Relaxed structures from a DFT study of Mo at the (10-11)[1-210] symmetric tilt grain boundary in hcp Ru

They can include metastable forms and reference structures, such as a clean host or a free molecule. Learned potentials proposed many of the starting structures, and made any amorphous part.

A slab (MoRu139), relaxed in r2SCAN with the first 20 atoms held:
140
Lattice="6.7603 -4.8633 0 6.7603 4.8633 0 0 0 39.89" pbc="T T F"
Ru 7.432 -4.081 17.035
Ru 3.376 0.782 17.035
Ru 6.08 0.782 17.035
Ru 8.784 0.782 17.035
Ru 11.488 0.782 17.035
Ru 6.08 -2.662 18.92
Ru 8.784 -2.662 18.92
Ru 2.024 -0.418 18.92
Ru 4.728 -0.418 18.92
Ru 7.432 -0.418 18.92
Ru 10.136 -0.418 18.92
Ru 12.84 -0.418 18.92
Ru 4.728 2.201 18.92
Ru 7.432 2.201 18.92
Ru 10.136 2.201 18.92
Ru 7.432 -4.086 20.806
Ru 3.376 0.777 20.806
Ru 6.08 0.777 20.806
Ru 8.784 0.777 20.806
Ru 11.488 0.777 20.806
Ru 2.024 -0.716 6.503
Ru 4.729 -0.716 6.503
Ru 7.433 -0.716 6.503
Ru 10.137 -0.716 6.503
Ru 6.081 4.147 6.503
Ru 4.727 -3.374 6.782
Ru 7.432 -3.374 6.782
Ru 3.375 1.49 6.783
Ru 6.079 1.49 6.782
Ru 8.784 1.49 6.782
Ru 3.375 -1.839 8.439
Ru 6.079 -1.839 8.439
Ru 8.783 -1.839 8.439
Ru 4.727 3.024 8.439
Ru 7.431 3.024 8.439
Ru 2.022 0.398 8.764
Ru 4.726 0.398 8.764
Ru 7.43 0.398 8.764
Ru 10.135 0.398 8.764
Ru 12.839 0.398 8.764
Ru 4.727 -2.983 10.515
Ru 7.431 -2.983 10.515
Ru 3.375 1.88 10.515
Ru 6.079 1.88 10.515
Ru 8.783 1.88 10.515
Ru 3.376 -0.74 10.854
Ru 6.08 -0.74 10.854
Ru 8.784 -0.74 10.854
Ru 11.488 -0.74 10.854
Ru 7.432 4.123 10.854
Ru 6.08 -4.107 12.553
Ru 2.024 0.756 12.553
Ru 4.728 0.756 12.553
Ru 7.432 0.756 12.553
Ru 10.136 0.756 12.553
Ru 4.728 -1.864 12.903
Ru 7.432 -1.864 12.903
Ru 10.136 -1.864 12.903
Ru 6.08 2.999 12.903
Ru 8.784 2.999 12.903
Ru 0.672 -0.38 14.626
Ru 3.376 -0.38 14.626
Ru 6.08 -0.38 14.626
Ru 8.784 -0.38 14.626
Ru 11.488 -0.38 14.626
Ru 6.08 -2.996 14.941
Ru 8.784 -2.996 14.941
Ru 4.728 1.867 14.942
Ru 7.432 1.867 14.942
Ru 10.136 1.867 14.942
Ru 4.727 -1.507 16.642
Ru 7.432 -1.507 16.642
Ru 10.136 -1.507 16.642
Ru 6.08 3.356 16.642
Ru 8.784 3.356 16.642
Ru 4.727 -1.509 21.198
Ru 7.432 -1.508 21.198
Ru 10.136 -1.509 21.198
Ru 6.08 3.354 21.198
Ru 8.784 3.354 21.198
Ru 6.08 -2.999 22.895
Ru 8.785 -2.999 22.895
Ru 4.729 1.864 22.897
Ru 7.432 1.865 22.896
Ru 10.136 1.864 22.897
Ru 0.672 -0.382 23.218
Ru 3.376 -0.382 23.218
Ru 6.08 -0.382 23.218
Ru 8.784 -0.382 23.218
Ru 11.487 -0.382 23.218
Ru 4.728 -1.869 24.941
Ru 7.432 -1.87 24.941
Ru 10.136 -1.869 24.941
Ru 6.08 2.995 24.938
Ru 8.784 2.995 24.938
Ru 6.082 -4.112 25.282
Ru 2.021 0.752 25.282
Ru 4.727 0.751 25.283
Ru 7.432 0.751 25.282
Ru 10.136 0.751 25.283
Ru 3.374 -0.74 26.989
Ru 6.079 -0.74 26.988
Ru 8.785 -0.74 26.989
Ru 11.49 -0.74 26.989
Ru 7.432 4.125 26.994
Ru 4.725 -2.986 27.338
Ru 7.432 -2.985 27.336
Ru 3.378 1.877 27.338
Ru 6.08 1.877 27.335
Ru 8.783 1.877 27.335
Ru 2.025 0.383 29.041
Ru 4.729 0.377 29.039
Ru 7.432 0.38 29.043
Ru 10.136 0.377 29.039
Ru 12.839 0.383 29.041
Ru 3.382 -1.869 29.375
Ru 6.079 -1.852 29.379
Ru 8.784 -1.852 29.379
Ru 4.721 2.995 29.375
Ru 7.431 2.998 29.383
Ru 4.732 -3.346 31.136
Ru 3.368 1.517 31.136
Ru 6.08 1.516 31.124
Ru 8.781 1.516 31.123
Ru 7.431 -3.364 31.151
Ru 2.036 -0.718 31.448
Ru 4.727 -0.716 31.445
Ru 10.135 -0.716 31.445
Ru 6.067 4.145 31.448
Ru 7.432 -0.734 31.457
Ru 3.364 -2.242 33.118
Ru 6.064 -2.243 33.112
Ru 8.799 -2.244 33.113
Ru 4.739 2.621 33.117
Ru 7.432 2.618 33.108
Mo 0.672 0.375 33.431
Ru 3.384 0.407 33.398
Ru 6.09 0.411 33.395
Ru 8.774 0.412 33.394
Ru 11.481 0.406 33.398

A slab (MoRu139), relaxed in r2SCAN with the first 20 atoms held:
140
Lattice="6.7603 -4.8633 0 6.7603 4.8633 0 0 0 39.89" pbc="T T F"
Ru 7.432 -4.081 17.035
Ru 3.376 0.782 17.035
Ru 6.08 0.782 17.035
Ru 8.784 0.782 17.035
Ru 11.488 0.782 17.035
Ru 6.08 -2.662 18.92
Ru 8.784 -2.662 18.92
Ru 2.024 -0.418 18.92
Ru 4.728 -0.418 18.92
Ru 7.432 -0.418 18.92
Ru 10.136 -0.418 18.92
Ru 12.84 -0.418 18.92
Ru 4.728 2.201 18.92
Ru 7.432 2.201 18.92
Ru 10.136 2.201 18.92
Ru 7.432 -4.086 20.806
Ru 3.376 0.777 20.806
Ru 6.08 0.777 20.806
Ru 8.784 0.777 20.806
Ru 11.488 0.777 20.806
Ru 2.023 -0.717 6.504
Ru 4.727 -0.717 6.504
Ru 7.431 -0.717 6.504
Ru 10.135 -0.717 6.504
Ru 6.079 4.146 6.504
Ru 4.726 -3.374 6.784
Ru 7.43 -3.374 6.784
Ru 3.374 1.489 6.784
Ru 6.078 1.489 6.784
Ru 8.782 1.489 6.784
Ru 3.374 -1.839 8.44
Ru 6.078 -1.839 8.44
Ru 8.782 -1.839 8.44
Ru 4.726 3.024 8.44
Ru 7.43 3.024 8.44
Ru 2.021 0.398 8.765
Ru 4.725 0.398 8.765
Ru 7.429 0.398 8.765
Ru 10.133 0.398 8.765
Ru 12.837 0.398 8.765
Ru 4.726 -2.984 10.515
Ru 7.43 -2.984 10.515
Ru 3.374 1.879 10.515
Ru 6.078 1.879 10.515
Ru 8.782 1.879 10.515
Ru 3.375 -0.74 10.855
Ru 6.079 -0.74 10.855
Ru 8.783 -0.74 10.854
Ru 11.487 -0.74 10.855
Ru 7.431 4.123 10.855
Ru 6.079 -4.108 12.553
Ru 2.023 0.756 12.553
Ru 4.727 0.755 12.553
Ru 7.431 0.756 12.553
Ru 10.135 0.756 12.553
Ru 4.727 -1.864 12.904
Ru 7.431 -1.864 12.904
Ru 10.135 -1.864 12.904
Ru 6.079 2.999 12.904
Ru 8.783 2.999 12.904
Ru 0.671 -0.38 14.626
Ru 3.375 -0.38 14.626
Ru 6.079 -0.38 14.626
Ru 8.783 -0.38 14.626
Ru 11.487 -0.38 14.626
Ru 6.08 -2.996 14.942
Ru 8.784 -2.996 14.942
Ru 4.727 1.867 14.942
Ru 7.432 1.867 14.942
Ru 10.136 1.867 14.942
Ru 4.727 -1.507 16.642
Ru 7.431 -1.507 16.642
Ru 10.135 -1.507 16.642
Ru 6.079 3.356 16.642
Ru 8.783 3.356 16.642
Ru 4.727 -1.509 21.198
Ru 7.432 -1.509 21.198
Ru 10.136 -1.509 21.197
Ru 6.079 3.354 21.197
Ru 8.783 3.355 21.197
Ru 6.08 -2.998 22.896
Ru 8.785 -2.999 22.896
Ru 4.728 1.864 22.896
Ru 7.432 1.864 22.896
Ru 10.135 1.864 22.896
Ru 0.672 -0.382 23.217
Ru 3.376 -0.382 23.218
Ru 6.08 -0.382 23.217
Ru 8.784 -0.383 23.218
Ru 11.488 -0.382 23.217
Ru 4.729 -1.87 24.938
Ru 7.431 -1.87 24.938
Ru 10.135 -1.868 24.939
Ru 6.08 2.995 24.937
Ru 8.784 2.995 24.939
Ru 6.079 -4.112 25.282
Ru 2.023 0.753 25.282
Ru 4.726 0.75 25.283
Ru 7.432 0.75 25.283
Ru 10.136 0.753 25.282
Ru 3.374 -0.739 26.993
Ru 6.08 -0.74 26.988
Ru 8.785 -0.739 26.993
Ru 11.488 -0.743 26.988
Ru 7.431 4.12 26.989
Ru 4.727 -2.988 27.335
Ru 7.432 -2.988 27.335
Ru 3.377 1.877 27.334
Ru 6.08 1.877 27.333
Ru 8.782 1.877 27.334
Ru 2.029 0.381 29.033
Ru 4.731 0.382 29.037
Ru 7.428 0.383 29.037
Ru 10.131 0.381 29.033
Ru 12.84 0.38 29.044
Ru 3.378 -1.862 29.381
Ru 6.079 -1.859 29.379
Ru 8.78 -1.862 29.382
Ru 4.725 3 29.38
Ru 7.432 3 29.38
Ru 4.734 -3.352 31.125
Ru 7.423 -3.353 31.124
Ru 3.373 1.527 31.127
Ru 6.078 1.513 31.128
Ru 8.784 1.526 31.126
Ru 2.026 -0.716 31.447
Ru 10.133 -0.716 31.447
Ru 4.726 -0.733 31.456
Ru 7.432 -0.733 31.455
Ru 6.079 4.157 31.452
Ru 3.353 -2.252 33.118
Ru 8.804 -2.251 33.117
Mo 6.079 -2.218 33.146
Ru 4.733 2.619 33.102
Ru 7.425 2.618 33.102
Ru 0.667 0.408 33.404
Ru 3.39 0.397 33.392
Ru 6.08 0.412 33.404
Ru 8.771 0.397 33.392
Ru 11.493 0.408 33.405
